Relaxed structures: amorphous SiO2/HfO2 with an oxide layer of 75% Eu and 25% P

Each slab has the added oxide between SiO2 below and HfO2 above. Learned potentials melted, quenched and relaxed it. DFT then relaxed only its middle, for up to 12 steps.

A slab (Eu6Hf24O110P2Si24), relaxed in r2SCAN:
166
Lattice="10.5 0 0 0 10.5 0 0 0 30" pbc="T T F"
O 3.506 0.895 5.34
O 6.03 0.002 5.467
O 0.724 1.404 5.49
O 8.492 1.073 5.568
O 3.828 8.836 5.779
Si 4.524 10.298 6.003
Si 2.151 1.126 6.223
Si 9.848 1.529 6.347
O 1.508 7.546 6.34
Si 7.138 0.727 6.412
O 7.426 4.479 6.396
O 4.62 3.964 6.452
O 1.972 4.996 6.549
O 9.909 5.659 6.63
O 9.697 3.078 6.754
Si 2.565 8.672 6.823
O 1.912 10.171 6.944
O 6.497 2.115 6.983
Si 0.924 6.165 7.014
O 2.488 2.455 7.118
Si 6.124 3.7 7.055
Si 3.104 3.962 7.119
Si 8.919 4.444 7.102
O 4.598 0.019 7.641
O 7.571 10.186 7.596
O 9.974 0.565 7.66
O 3.237 8.404 8.297
Si 8.942 10.105 8.478
O 6.092 4.233 8.598
O 3.309 4.565 8.584
O 0.801 6.593 8.583
O 8.658 4.427 8.72
O 9.435 8.549 8.713
Si 4.135 9.627 8.926
Si 4.712 4.596 9.438
Si 10.428 7.561 9.544
O 5.328 8.831 9.733
O 8.806 0.369 9.891
O 4.81 6.154 9.85
O 3.099 10.233 10.021
Si 8.99 4.968 10.236
O 9.448 6.56 10.348
O 0.969 8.465 10.419
Si 4.848 7.541 10.624
O 4.551 3.617 10.711
O 10.096 4.078 10.932
Si 2.331 9.139 11.007
O 7.549 5.028 11.067
O 3.441 7.961 11.309
Si 8.814 0.775 11.467
O 6.037 7.205 11.734
O 7.885 2.01 11.86
O 10.393 1.149 11.987
Si 6.688 5.734 12.203
O 8.363 9.929 12.236
Si 4.262 3.771 12.319
O 1.974 9.952 12.338
O 2.775 4.24 12.641
Eu 0.641 3.619 12.736
O 5.498 4.818 12.763
Si 0.928 0.443 13.07
O 4.674 2.476 13.22
Eu 7.031 8.692 13.248
O 7.591 6.27 13.476
O 1.652 1.698 13.791
Eu 6.93 2.344 13.8
O 5.135 9.585 13.808
O 9.834 4.84 14.02
O 0.126 10.003 14.112
O 8.607 1.199 14.658
Si 8.485 5.402 14.659
Si 9.256 10.284 14.923
O 8.267 9.017 15.007
O 7.47 4.165 15.065
Eu 3.553 2.052 15.156
O 3.661 7.827 15.215
Si 4.527 9.221 15.243
O 5.828 1.68 15.762
O 3.45 10.339 15.814
O 8.695 6.479 15.88
O 1.488 6.315 15.977
O 5.754 9.218 16.346
Si 2.715 7.253 16.405
O 3.28 3.984 16.456
O 9.749 10.153 16.529
O 9.28 4.27 16.985
O 5.654 4.709 16.984
O 1.07 1.306 17.124
Hf 10.412 5.849 17.094
Hf 7.477 3.63 17.161
Eu 7.91 8.302 17.238
P 4.198 4.84 17.324
O 3.796 6.332 17.28
O 2.203 8.425 17.393
Hf 5.651 0.627 17.462
P 10.139 0.79 17.517
O 3.756 1.573 17.549
O 9.086 1.811 17.628
Hf 2.585 10.322 17.789
O 10.018 7.459 18.218
O 6.612 2.219 18.316
O 7.233 10.102 18.375
O 0.791 4.789 18.583
O 4.321 9.815 18.626
Eu 2.165 2.863 18.688
O 10.486 10.374 18.743
O 3.874 4.452 18.805
O 7.406 4.53 19.033
O 7.384 7.684 19.474
O 2.422 0.788 19.707
O 0.308 2.417 19.956
Hf 0.206 7.726 20.149
Hf 7.126 2.608 20.256
Hf 7.28 9.678 20.317
O 5.799 0.941 20.378
Hf 7.249 5.93 20.44
O 8.518 0.963 20.548
Hf 0.137 4.489 20.466
O 1.757 6.431 20.467
Hf 4.13 10.463 20.524
Hf 10.498 0.598 20.637
Hf 3.528 5.479 20.599
O 9.438 6.19 20.576
O 5.291 6.27 20.585
O 2.14 3.866 20.933
O 9.207 9.019 20.938
O 1.54 9.121 20.88
O 5.621 3.614 21.024
O 8.805 3.681 21.024
O 5.452 9.01 21.028
O 0.22 5.012 22.583
O 3.705 5.013 22.583
O 7.209 5.012 22.579
O 0.218 10.263 22.587
O 3.713 10.261 22.59
O 7.217 10.262 22.592
O 0.219 2.486 22.785
O 3.716 2.485 22.783
O 7.221 2.487 22.78
O 0.213 7.737 22.778
O 3.712 7.736 22.784
O 7.214 7.736 22.775
Hf 1.967 3.603 23.071
Hf 5.466 3.602 23.065
Hf 8.97 3.601 23.067
Hf 1.962 8.854 23.071
Hf 5.464 8.854 23.075
Hf 8.965 8.854 23.07
Hf 0.219 1.014 24.174
Hf 3.718 1.016 24.174
Hf 7.219 1.019 24.174
Hf 0.212 6.268 24.168
Hf 3.71 6.264 24.168
Hf 7.211 6.266 24.163
O 1.963 4.974 24.545
O 5.46 4.973 24.534
O 8.963 4.975 24.535
O 1.965 10.223 24.546
O 5.467 10.223 24.547
O 8.972 10.223 24.544
O 1.969 2.165 24.601
O 5.47 2.166 24.594
O 8.968 2.166 24.601
O 1.959 7.416 24.598
O 5.464 7.413 24.596
O 8.96 7.416 24.595

A slab (Eu6Hf24O110P2Si24), relaxed in r2SCAN:
166
Lattice="10.5 0 0 0 10.5 0 0 0 30" pbc="T T F"
O 3.889 1.062 5.547
O 4.682 3.587 5.463
O 5.248 6.187 5.54
O 7.399 4.626 5.575
O 4.439 8.883 5.637
O 2.062 2.992 5.9
O 0.279 1.008 5.979
Si 5.783 4.693 5.958
Si 3.622 2.554 6.186
O 9.86 3.636 6.151
O 8.658 9.953 6.236
O 9.553 6.292 6.309
Si 5.192 7.603 6.335
Si 4.602 10.347 6.344
O 6.201 0.14 6.512
Si 0.587 2.57 6.471
Si 8.778 4.847 6.475
O 6.732 8.081 6.612
O 0.325 8.695 6.746
Si 10.162 10.208 6.777
Si 7.301 9.563 7.014
Si 10.303 7.266 7.4
O 5.727 4.439 7.551
O 4.367 7.405 7.705
O 3.867 2.398 7.805
O 4.069 10.345 7.889
O 8.222 4.952 8.022
O 1.017 6.368 8.016
O 0.714 2.523 8.087
O 10.142 0.188 8.331
O 9.318 7.638 8.645
O 7.586 9.566 8.617
Si 6.739 4.906 8.708
Si 4.22 1.172 8.831
Si 10.347 1.604 9.098
O 8.892 2.297 9.221
Si 4.479 6.776 9.179
O 5.992 6.186 9.329
O 3.192 5.813 9.412
O 5.702 1.336 9.453
Si 1.583 6.029 9.495
Si 8.523 8.689 9.607
O 6.844 3.839 9.905
O 3.208 0.994 10.086
O 0.867 4.705 10.118
O 4.455 7.904 10.334
Si 8.078 2.965 10.441
O 1.195 7.268 10.497
O 0.491 1.452 10.576
O 9.139 9.8 10.691
O 8.036 7.756 10.892
Si 6.138 0.971 10.987
O 6.123 9.854 11.095
O 9.042 3.942 11.274
O 7.484 1.762 11.362
Si 0.059 4.423 11.508
Si 4.997 8.75 11.586
Si 3.541 0.74 11.661
O 4.944 1.497 11.98
Si 8.748 8.825 11.98
O 3.719 9.679 12.039
Si 0.735 7.225 12.051
Si 0.759 1.675 12.164
O 0.761 3.286 12.393
O 0.06 5.786 12.357
O 2.356 1.328 12.574
O 10.178 8.314 12.551
O 5.59 7.877 12.789
O 2.091 7.44 12.92
O 7.792 9.209 13.211
O 0.042 0.819 13.281
Si 6.789 8.061 13.92
O 7.756 6.791 14.155
O 3.13 5.689 14.345
P 2.292 6.953 14.394
Eu 1.571 0.768 14.944
O 0.93 6.555 14.987
O 2.892 8.118 15.164
O 6.097 8.55 15.29
O 0.945 2.749 15.463
Eu 9.196 6.606 15.767
O 9.896 8.705 16.025
Eu 2.195 4.527 16.061
O 3.417 0.144 16.381
O 3.713 2.914 16.503
Eu 5.805 3.912 16.587
O 0.021 0.53 16.707
Eu 4.49 8.629 16.671
O 7.514 2.407 16.752
Eu 9.676 2.982 16.832
O 0.113 5.08 16.931
O 7.502 5.462 16.927
O 4.183 5.672 16.877
P 9.538 9.829 16.932
O 8.092 10.241 16.895
Hf 3.547 1.454 17.852
Hf 7.167 1.043 18.238
O 5.455 2.114 18.237
O 1.66 2.333 18.321
O 9.867 9.534 18.44
O 5.792 9.966 18.411
O 9.163 6.989 18.473
O 9.2 1.669 18.693
O 5.74 4.582 18.741
O 2.17 4.926 18.662
O 3.093 7.661 18.727
O 9.155 4.358 18.813
Hf 4.035 5.907 18.767
O 5.695 7.178 18.84
O 2.293 10.358 18.823
Hf 0.252 5.727 18.886
Hf 7.437 5.862 18.932
Hf 0.521 0.772 19.087
O 3.729 2.196 20.012
O 0.641 7.413 20.033
O 7.212 2.069 20.099
Hf 2.105 3.398 20.139
Hf 9.297 8.412 20.134
Hf 2.276 8.821 20.095
Hf 5.983 8.802 20.065
Hf 5.517 3.177 20.161
Hf 9.014 3.056 20.287
O 7.598 7.37 20.384
O 0.447 2.143 20.545
O 7.677 9.88 20.469
O 0.446 4.672 20.632
O 3.949 4.709 20.607
O 0.449 9.902 20.648
O 7.467 4.575 20.658
O 4.11 9.488 20.677
O 2.249 3.444 22.268
O 5.748 3.443 22.268
O 9.243 3.445 22.271
O 2.259 8.694 22.265
O 5.76 8.693 22.269
O 9.254 8.696 22.265
O 2.252 0.723 22.458
O 5.753 0.722 22.465
O 9.252 0.726 22.462
O 2.253 5.972 22.462
O 5.755 5.973 22.464
O 9.254 5.973 22.463
Hf 4.003 4.86 22.749
Hf 0.502 10.111 22.744
Hf 4.002 10.109 22.748
Hf 0.502 4.859 22.751
Hf 7.502 4.858 22.752
Hf 7.503 10.109 22.751
Hf 2.249 2.195 23.851
Hf 5.749 2.197 23.854
Hf 9.249 2.196 23.855
Hf 2.256 7.447 23.85
Hf 5.757 7.446 23.855
Hf 9.256 7.446 23.852
O 0.494 3.491 24.225
O 3.998 3.494 24.226
O 7.492 3.491 24.229
O 0.505 8.742 24.217
O 4.007 8.745 24.226
O 7.508 8.742 24.227
O 0.501 1.048 24.275
O 7.501 1.049 24.279
O 3.997 1.051 24.274
O 0.506 6.3 24.278
O 4.004 6.303 24.274
O 7.506 6.299 24.28

A slab (Eu6Hf24O110P2Si24), relaxed in r2SCAN:
166
Lattice="10.5 0 0 0 10.5 0 0 0 29" pbc="T T F"
O 6.951 3.549 5.114
O 6.337 0.711 5.183
O 8.089 6.135 5.439
O 4.456 2.57 5.484
O 9.718 8.455 5.496
Si 6.037 2.273 5.625
O 1.895 8.942 5.648
O 7.079 8.586 5.666
O 0.237 0.528 5.79
Si 8.378 7.651 6.031
O 2.039 2.406 6.121
Si 7.242 4.876 6.086
Si 0.393 9.435 6.09
Si 6.135 9.835 6.105
O 3.613 6.975 6.175
O 4.548 9.423 6.155
O 5.799 5.492 6.479
Si 3.227 8.515 6.503
O 9.952 2.892 6.612
Si 0.662 1.818 6.697
Si 3.451 2.865 6.74
O 3.433 4.455 7.022
Si 4.321 5.8 7.046
O 6.229 2.314 7.223
O 8.01 4.345 7.431
O 8.595 7.397 7.619
O 6.647 10.227 7.602
O 0.296 9.447 7.703
Si 8.977 3.139 7.894
O 2.76 8.645 8.077
Si 6.831 1.205 8.223
O 3.767 2.085 8.157
O 0.946 1.65 8.307
O 8.358 1.677 8.325
O 4.397 6.359 8.542
Si 1.286 8.733 8.764
O 0.512 7.299 8.941
Si 9.377 7.404 9.024
O 9.863 3.456 9.234
O 5.834 1.301 9.552
Si 0.681 2.585 9.64
Si 4.243 1.741 9.656
O 6.259 7.776 9.819
O 8.755 8.693 9.835
O 9.005 6.125 9.934
Si 5.122 6.628 9.95
O 1.777 3.67 10.172
O 1.344 9.429 10.184
O 3.262 0.636 10.367
O 5.84 5.289 10.577
O 4.173 2.976 10.694
Si 7.387 8.536 10.723
O 0.637 1.412 10.784
O 3.9 7.153 10.877
Si 1.783 0.237 11.014
Si 2.853 3.62 11.447
O 6.856 9.829 11.444
Si 8.867 6.13 11.54
Si 6.471 4.596 11.92
O 8.118 4.759 11.886
O 7.84 7.406 11.904
O 3.383 5.003 12.107
O 6.349 3.052 12.343
O 10.222 6.401 12.343
Si 3.579 6.596 12.371
O 2.215 2.758 12.607
O 1.736 10.361 12.575
Eu 6.037 0.93 12.701
O 2.12 7.014 12.998
O 5.983 5.374 13.253
O 4.54 7.538 13.301
O 4.073 0.539 13.673
Si 0.667 6.599 13.654
Eu 1.117 1.522 13.964
Eu 6.746 7.391 14.057
O 7.914 1.745 14.28
Eu 2.92 9.043 14.262
O 7.066 9.908 14.292
O 9.561 10.428 14.283
O 0.449 7.961 14.531
O 0.466 5.379 14.681
O 8.152 5.766 14.696
P 8.163 0.345 14.806
Eu 6.857 3.817 14.761
Si 4.097 1.295 15.158
O 5.419 2.18 15.161
O 2.735 2.183 15.472
O 1.395 10.312 15.477
O 3.278 7.548 15.84
Hf 10.197 9.184 15.901
O 5.781 7.056 16.024
Hf 9.524 5.617 16.149
O 3.92 10.459 16.089
O 8.375 0.124 16.346
O 4.039 5.193 16.285
O 8.861 7.658 16.352
O 8.45 3.901 16.472
P 4.323 6.675 16.484
Hf 2.369 0.275 17.429
Eu 2.544 3.683 17.39
O 0.696 5.122 17.485
O 0.605 9.383 17.644
O 1.027 1.887 17.71
Hf 7.261 7.357 17.936
O 6.154 9.076 17.899
O 6.383 5.446 17.984
O 4.353 7.014 17.994
O 6.681 2.106 18.086
O 3.667 1.706 18.165
Hf 7.649 3.953 18.345
O 8.828 5.9 18.267
Hf 7.399 0.115 18.367
O 8.504 8.79 18.8
O 3.187 9.619 18.756
O 3.959 4.006 19.12
O 9.104 0.676 19.222
Hf 5.08 2.237 19.422
O 9.252 3.635 19.429
Hf 0.019 5.398 19.353
Hf 0.086 2.04 19.465
Hf 4.693 8.727 19.496
Hf 10.346 9.174 19.487
Hf 4.93 5.677 19.556
O 0.595 7.308 19.82
O 6.053 0.314 19.889
O 1.217 3.794 19.904
O 6.433 7.255 19.861
O 1.06 0.295 19.989
O 6.347 3.839 19.997
O 3.795 7.178 20.27
O 5.15 2.048 21.589
O 10.401 2.048 21.582
O 5.151 5.548 21.59
O 10.401 5.549 21.584
O 5.152 9.047 21.589
O 10.402 9.047 21.585
O 2.429 2.043 21.785
O 7.677 2.043 21.785
O 2.429 5.543 21.783
O 7.677 5.544 21.784
O 2.43 9.043 21.781
O 7.679 9.042 21.785
Hf 1.317 0.293 22.068
Hf 6.566 0.292 22.074
Hf 1.316 3.793 22.067
Hf 6.565 3.793 22.073
Hf 1.316 7.293 22.067
Hf 6.565 7.293 22.073
Hf 3.901 2.042 23.174
Hf 9.154 2.043 23.168
Hf 3.901 5.543 23.173
Hf 9.153 5.543 23.169
Hf 3.901 9.042 23.172
Hf 9.154 9.041 23.171
O 5.197 0.295 23.546
O 10.448 0.297 23.541
O 5.197 3.795 23.547
O 10.448 3.794 23.54
O 5.197 7.296 23.547
O 10.449 7.296 23.542
O 2.756 0.293 23.596
O 8.008 0.293 23.597
O 2.756 3.794 23.595
O 8.008 3.793 23.595
O 2.755 7.293 23.595
O 8.008 7.292 23.598

A slab (Eu6Hf24O110P2Si24), relaxed in r2SCAN:
166
Lattice="10.5 0 0 0 10.5 0 0 0 30" pbc="T T F"
O 7.549 8.555 5.4
O 10.416 8.448 5.537
O 9.002 6.321 5.581
O 5.518 10.246 5.744
O 6.22 2.295 5.932
Si 8.935 7.883 5.941
O 3.552 1.296 6.042
O 8.865 1.651 6.125
O 2.024 6.709 6.194
O 2.268 9.375 6.153
O 0.997 1.225 6.27
O 0.493 4.634 6.34
Si 5.123 1.172 6.422
O 8.237 4.099 6.391
Si 1.264 8.144 6.441
Si 6.49 9.203 6.479
Si 7.66 2.62 6.644
Si 9.44 5.14 6.61
Si 2.34 0.419 6.676
Si 10.136 1.412 7.095
Si 1.809 5.321 7.06
O 5.609 8.139 7.334
O 3.163 4.462 7.362
O 8.773 8.165 7.55
O 7.305 10.165 7.527
O 9.89 0.076 7.973
O 0.75 8.021 7.99
O 5.156 1.197 8.06
O 10.246 2.674 8.123
O 9.471 5.821 8.087
O 7.465 2.416 8.248
O 2.434 0.303 8.286
Si 8.641 9.618 8.252
O 1.423 5.681 8.613
O 5.323 3.706 8.76
Si 4.047 4.688 8.754
O 4.529 6.225 8.766
Si 0.167 6.698 8.786
Si 5.025 7.752 8.81
Si 6.013 2.256 8.957
O 3.753 8.69 9.227
Si 2.958 10.047 9.588
Si 9.914 2.782 9.728
O 8.572 9.559 9.899
O 8.651 3.738 10.039
O 3.189 4.338 10.044
O 6.138 7.765 10.007
O 9.601 1.371 10.427
O 6.246 1.668 10.379
O 0.788 3.28 10.415
O 10.424 6.797 10.413
O 1.644 9.601 10.417
O 3.705 0.658 10.527
O 6.828 5.391 11.049
Si 9.01 0.056 11.133
Si 2.075 3.929 11.095
Si 5.944 6.752 11.29
Si 7.997 4.328 11.416
O 4.386 6.566 11.59
Si 6.598 1.664 11.938
Si 0.002 6.054 11.921
Si 3.546 1.38 11.982
O 2.901 2.879 12.037
O 1.523 5.23 11.963
Si 1.353 9.741 11.984
O 7.719 0.463 12.088
O 9.335 4.949 12.061
O 10.229 9.982 12.101
O 7.31 3.094 12.277
O 5.086 1.464 12.591
O 2.292 0.503 12.657
O 6.579 7.422 12.665
O 2.017 8.582 12.871
O 0.01 6.942 13.23
Eu 3.12 6.667 13.319
P 6.56 6.59 14.029
O 7.763 5.714 14.075
O 5.188 5.918 14.192
O 4.36 0.152 14.912
Eu 2.296 9.757 14.88
O 6.723 7.673 15.127
Eu 9.309 7.44 15.157
O 3.533 7.785 15.256
O 0.469 8.898 15.73
O 1.169 1.063 15.928
P 4.702 0.097 16.377
O 9.527 5.719 16.406
Hf 5.077 7.402 16.54
O 5.685 9.483 16.704
O 5.038 1.529 16.82
Hf 5.566 3.611 16.804
O 6.107 5.555 16.775
O 8.591 9.228 16.782
Hf 10.266 10.479 16.806
O 7.554 3.211 16.938
O 3.598 3.916 17.171
O 3.373 10.213 17.179
Hf 8.119 5.244 17.582
Eu 2.46 1.988 17.74
O 3.639 7.32 18.036
O 9.281 1.118 18.146
O 1.067 3.522 18.426
Eu 2.202 5.465 18.388
O 1.078 7.405 18.432
O 6.031 7.645 18.361
O 1.052 10.445 18.383
Hf 7.559 8.974 18.467
O 8.379 6.97 18.595
O 6.008 3.578 18.693
O 6.685 0.374 18.786
Hf 2.338 8.88 18.78
Hf 7.74 2.215 18.927
O 8.809 4.125 19.111
O 3.951 1.882 19.636
O 9.037 9.332 19.776
O 3.77 5.389 19.954
Eu 10.056 7.293 20.011
O 3.911 9.163 19.96
Hf 10.311 0.346 20.098
Hf 10.48 3.542 20.104
Hf 5.098 7.153 20.057
Hf 5.209 0.276 20.159
Hf 4.838 3.715 20.244
O 9.066 1.955 20.453
O 0.874 5.358 20.461
O 1.158 9.077 20.536
O 1.143 1.899 20.573
O 6.207 5.53 20.61
O 6.352 8.907 20.581
O 6.338 2.055 20.653
O 5.174 0.225 22.224
O 10.425 0.224 22.215
O 5.169 3.729 22.226
O 10.421 3.732 22.216
O 5.17 7.226 22.225
O 10.422 7.224 22.215
O 2.451 0.221 22.414
O 7.699 0.223 22.416
O 2.449 3.72 22.417
O 7.696 3.724 22.421
O 2.449 7.22 22.42
O 7.698 7.223 22.421
Hf 1.339 1.97 22.7
Hf 6.586 1.973 22.709
Hf 1.335 5.471 22.703
Hf 6.584 5.474 22.711
Hf 1.338 8.969 22.7
Hf 6.587 8.974 22.709
Hf 3.921 0.219 23.807
Hf 9.175 0.222 23.801
Hf 3.919 3.719 23.81
Hf 9.174 3.724 23.803
Hf 3.921 7.219 23.81
Hf 9.175 7.222 23.804
O 2.774 1.968 24.231
O 5.217 1.973 24.181
O 8.029 1.972 24.231
O 10.469 1.976 24.169
O 2.773 5.468 24.233
O 5.214 5.474 24.184
O 8.027 5.473 24.234
O 10.467 5.476 24.177
O 2.774 8.972 24.231
O 5.216 8.972 24.18
O 8.028 8.975 24.232
O 10.469 8.972 24.172

A slab (Eu6Hf24O110P2Si24), relaxed in r2SCAN:
166
Lattice="10.5 0 0 0 10.5 0 0 0 30" pbc="T T F"
O 5.884 4.93 5.437
O 6.747 2.186 5.524
O 7.482 9.965 5.59
O 4.007 6.961 5.722
O 6.456 7.503 5.735
O 4.28 2.982 5.886
O 2.08 8.963 5.93
O 2.395 1.121 6.006
Si 5.82 3.424 6.093
O 1.711 3.65 6.09
O 1.597 6.34 6.059
Si 5.43 6.338 6.165
Si 7.099 0.85 6.39
Si 2.645 7.499 6.411
O 8.898 7.745 6.448
Si 7.484 8.54 6.402
Si 2.865 2.581 6.527
O 9.919 5.189 6.509
Si 1.023 4.974 6.701
Si 1.762 10.338 6.76
O 0.201 0.15 7.09
O 5.765 0.5 7.29
Si 9.241 6.435 7.338
O 8.332 1.097 7.41
O 6.34 3.605 7.634
O 5.428 6.012 7.78
O 7.07 8.876 7.95
O 7.943 5.783 8.03
O 2.886 7.628 8.016
O 3.097 2.569 8.126
Si 9.657 0.679 8.22
O 2.472 10.2 8.204
O 1.308 4.886 8.303
Si 6.574 5.019 8.417
O 10.321 6.966 8.46
Si 6.027 9.979 8.54
Si 3.154 8.936 8.938
O 10.076 2.051 9.015
O 4.735 9.194 9.068
O 9.413 9.983 9.265
Si 0.579 5.861 9.398
O 6.714 0.278 9.713
Si 3.183 2.565 9.745
O 6.59 4.764 9.978
O 9.936 5.017 10.171
O 3.85 1.223 10.437
O 1.711 2.729 10.351
O 2.485 8.819 10.415
Si 0.27 2.091 10.512
O 3.949 3.832 10.474
O 1.478 6.535 10.544
Si 9.737 9.945 10.847
O 7.4 2.382 10.975
O 0.368 0.584 11.112
Si 7.103 0.796 11.163
Si 7.014 3.908 11.248
O 10.376 8.534 11.237
Si 1.436 7.962 11.347
O 10.012 2.941 11.642
Si 9.809 4.546 11.72
O 8.375 10.397 11.651
Si 4.214 0.98 12.042
O 5.82 0.605 12.115
Si 4.193 3.911 12.093
O 8.187 4.69 12.07
O 5.816 4.062 12.302
O 3.871 2.442 12.715
O 3.62 5.222 12.837
O 0.108 5.342 12.787
O 1.728 7.994 12.927
O 3.617 10.289 12.892
O 5.592 6.964 13.716
Si 4.378 5.962 14.133
Eu 7.259 5.177 14.214
Eu 2.019 9.714 14.316
Eu 5.605 9.217 14.481
O 1.141 1.368 14.621
Eu 1.015 6.143 14.629
O 6.763 0.602 14.659
O 7.403 3.039 14.709
O 2.022 3.792 14.884
O 5.125 4.791 14.996
O 3.22 6.603 15.041
O 8.919 5.711 15.429
P 6.912 1.835 15.507
P 1.161 2.642 15.454
O 3.763 9.179 15.616
O 10.302 3.232 15.828
O 1.254 8.358 15.935
O 5.603 2.237 16.262
O 6.684 8.562 16.269
Eu 3.887 3.763 16.634
O 7.88 1.552 16.706
O 1.95 2.232 16.773
O 0.856 5.7 16.869
Hf 3.078 7.626 16.926
Hf 9.57 4.813 17.046
O 3.411 5.744 17.487
Eu 10.433 8.562 17.789
Hf 6.477 8.959 18.108
O 8.153 3.89 18.23
Hf 6.86 2.287 18.318
O 4.467 8.204 18.263
O 0.123 0.333 18.4
O 5.336 3.571 18.432
O 9.442 6.562 18.395
O 5.835 0.377 18.528
O 1.777 7.58 18.521
O 0.176 3.74 18.557
Hf 1.342 1.948 18.758
O 8.317 9.427 18.85
O 2.668 3.564 18.94
Hf 1.596 5.483 18.886
O 6.741 7.335 19.338
O 2.784 0.749 19.357
O 8.143 1.855 19.856
Hf 9.436 0.19 20.014
Hf 4.72 7.106 20.011
Hf 4.498 0.315 20.055
Hf 9.285 3.764 20.086
Hf 4.293 3.929 20.096
O 3.197 5.754 20.118
Hf 8.628 7.073 20.142
O 0.207 1.946 20.509
O 0.322 5.306 20.529
O 10.198 8.853 20.469
O 5.272 2.057 20.562
O 8.185 5.296 20.59
O 5.572 5.371 20.608
O 5.253 9.018 20.607
O 4.227 0.197 22.181
O 9.476 0.199 22.179
O 4.223 3.686 22.183
O 9.472 3.686 22.19
O 4.225 7.187 22.177
O 9.474 7.185 22.179
O 1.5 0.189 22.37
O 6.75 0.193 22.378
O 1.497 3.685 22.384
O 6.748 3.69 22.387
O 1.496 7.183 22.368
O 6.748 7.191 22.375
Hf 0.381 1.937 22.669
Hf 5.632 1.94 22.671
Hf 0.38 5.434 22.669
Hf 5.633 5.439 22.666
Hf 0.385 8.937 22.656
Hf 5.635 8.941 22.665
Hf 2.966 0.186 23.761
Hf 8.22 0.19 23.764
Hf 2.968 3.684 23.766
Hf 8.216 3.689 23.773
Hf 2.965 7.184 23.756
Hf 8.216 7.189 23.762
O 4.256 1.938 24.14
O 9.508 1.936 24.143
O 4.256 5.438 24.133
O 9.507 5.441 24.14
O 4.256 8.937 24.128
O 9.508 8.941 24.124
O 1.817 1.932 24.195
O 7.069 1.939 24.2
O 1.818 5.439 24.192
O 7.067 5.444 24.194
O 1.818 8.934 24.182
O 7.069 8.94 24.192
